Relaxed structures from a DFT study of interstitial O in amorphous Ga-Zn oxide (Ga:Zn = 5:1)

They can include metastable forms and reference structures, such as a clean host or a free molecule. Learned potentials proposed many of the starting structures, and made any amorphous part.

A periodic cell (Ga60O103Zn12, charge -2), relaxed in HSE06:
175
Lattice="12.78 0 0 0 12.78 0 0 0 12.78" pbc="T T T"
O 12.109 0.041 0.003
Zn 9.513 3.891 0.208
Ga 9.955 8.686 0.214
O 12.029 5.321 0.262
Ga 0.905 6.093 0.394
O 1.747 4.45 0.503
O 6.784 5.19 0.471
O 10.815 10.369 0.552
O 5.017 2.239 0.709
Ga 7.195 9.252 0.672
O 0.721 9.42 0.673
O 8.262 2.396 0.798
O 8.339 7.788 0.775
O 10.969 2.655 0.908
Ga 0.059 3.41 0.929
O 2.261 12.621 0.934
Zn 4.885 4.293 1.291
Ga 8.068 12.339 1.36
Ga 0.547 0.152 1.453
Zn 4.063 0.555 1.467
Ga 7.96 6.155 1.471
Ga 6.62 2.198 1.595
O 9.523 5.261 1.579
Ga 4.599 7.524 1.6
O 10.951 8.207 1.76
O 7.824 10.588 1.847
O 0.769 1.925 2.148
O 1.236 6.761 2.075
O 6.131 8.405 2.121
Ga 1.492 8.631 2.072
O 9.527 0.233 2.224
Ga 9.695 2.099 2.245
O 3.33 8.742 2.236
Ga 11.682 9.951 2.193
O 6.748 0.498 2.265
O 4.372 5.892 2.284
Zn 10.833 6.405 2.296
O 12.36 11.874 2.602
O 12.643 4.335 2.67
O 6.055 3.47 2.774
O 4.538 11.966 2.878
O 3.817 1.823 3.172
O 7.297 6.195 3.197
Ga 1.361 5.362 3.262
O 0.309 9.266 3.322
O 8.718 3.248 3.436
Ga 2.068 1.967 3.544
Ga 8.555 10.373 3.52
O 10.347 10.599 3.463
O 11.014 1.665 3.626
Ga 10.85 12.464 3.562
O 2.743 4.299 3.817
Ga 12.248 2.956 3.892
Ga 7.152 4.5 3.9
Ga 6.729 7.908 3.868
Ga 5.965 12.667 3.908
O 8.439 8.66 4.147
Ga 3.76 8.964 4.05
Ga 3.291 11.983 4.212
Zn 4.204 5.714 4.266
O 10.71 6.584 4.259
O 1.808 0.274 4.397
Ga 4.912 2.741 4.369
O 7.437 11.573 4.449
O 5.454 9.282 4.616
O 2.636 10.309 4.557
O 3.225 7.348 4.678
O 6.361 1.558 4.785
O 0.995 2.704 4.859
O 5.538 4.423 4.975
O 0.818 5.614 5.011
Ga 0.855 9.833 4.981
Ga 9.43 3.519 5.091
O 11.206 3.886 5.2
Ga 9.906 7.985 5.163
Ga 11.816 5.616 5.327
O 10.372 12.395 5.414
O 4.568 12.54 5.423
O 8.175 4.797 5.517
O 6.25 7.177 5.544
Ga 2.138 4.097 5.684
O 0.084 11.284 5.714
O 3.703 2.599 5.903
O 11.292 8.849 5.982
Ga 0.852 0.11 6.053
O 1.165 8.421 6.074
O 9.048 2.111 6.184
Ga 7.519 11.322 6.261
Ga 7.25 1.594 6.425
O 3.352 5.378 6.398
Zn 11.003 10.747 6.447
Ga 7.457 6.18 6.52
Ga 2.574 7.123 6.484
Ga 5.524 8.765 6.483
Ga 10.449 0.956 6.609
O 8.895 7.371 6.632
O 8.924 10.244 6.628
Ga 3.909 0.938 6.694
O 12.312 1.312 6.776
Zn 4.986 4.359 6.978
O 11.594 6.23 7.021
O 6.017 10.53 7.003
O 2.229 0.301 7.247
Ga 12.596 7.827 7.166
O 1.346 3.899 7.347
O 3.866 8.351 7.264
O 7.239 12.777 7.306
O 6.27 2.742 7.37
Ga 8.465 8.838 7.7
Ga 0.051 2.688 7.935
O 6.316 5.665 7.885
O 1.352 6.778 7.931
O 6.726 8.318 7.981
O 4.531 0.303 8.338
O 11.784 11.339 8.257
O 9.947 0.848 8.37
O 11.234 3.543 8.431
O 1.872 10.551 8.353
Ga 5.759 11.653 8.481
Ga 11.189 5.372 8.579
O 12.084 8.613 8.735
Ga 2.556 3.784 8.832
Ga 3.241 9.21 8.826
O 4.394 3.708 8.854
Ga 2.857 12.106 8.853
O 9.635 6.273 9.082
Ga 5.948 7.064 9.055
Ga 0.222 10.184 9.079
O 1.353 2.388 9.196
Ga 6.189 3.004 9.161
Zn 9.668 2.578 9.298
O 9.098 9.303 9.322
O 4.254 10.746 9.308
O 8 3.688 9.396
Ga 11.065 12.58 9.355
Zn 10.521 8.084 9.735
Ga 1.278 6.677 9.809
O 4.621 8.032 9.883
O 1.877 8.486 9.893
O 12.249 5.924 9.999
O 6.968 11.42 9.985
Ga 8.427 5.315 10.095
O 2.216 5.055 10.165
O 12.191 0.89 10.272
O 6.841 6.265 10.512
Ga 8.632 10.617 10.529
O 2.131 12.633 10.468
O 6.307 1.955 10.641
O 10.214 11.627 10.723
Ga 1.268 1.481 10.785
O 0.081 10.325 10.952
O 9.77 2.002 11.17
O 2.872 2.401 11.344
O 9.656 4.968 11.422
Ga 4.554 8.937 11.496
Zn 7.952 1.594 11.634
Zn 4.649 1.742 11.609
Ga 11.193 5.979 11.56
O 10.756 7.751 11.61
Ga 2.738 4.165 11.734
Ga 1.336 9.062 11.72
Ga 6.155 11.707 11.669
O 1.228 7.154 11.789
Ga 11.398 1.581 11.919
O 3.038 9.819 11.934
O 0.215 2.536 12.045
Ga 5.742 5.91 11.964
Ga 11.6 11.236 11.975
O 4.434 4.675 12.125
O 8.535 9.71 12.084
Zn 2.874 11.755 12.072
O 4.669 12.593 12.142
O 5.886 9.962 12.292
O 7.653 12.55 12.381
O 4.858 7.44 12.56
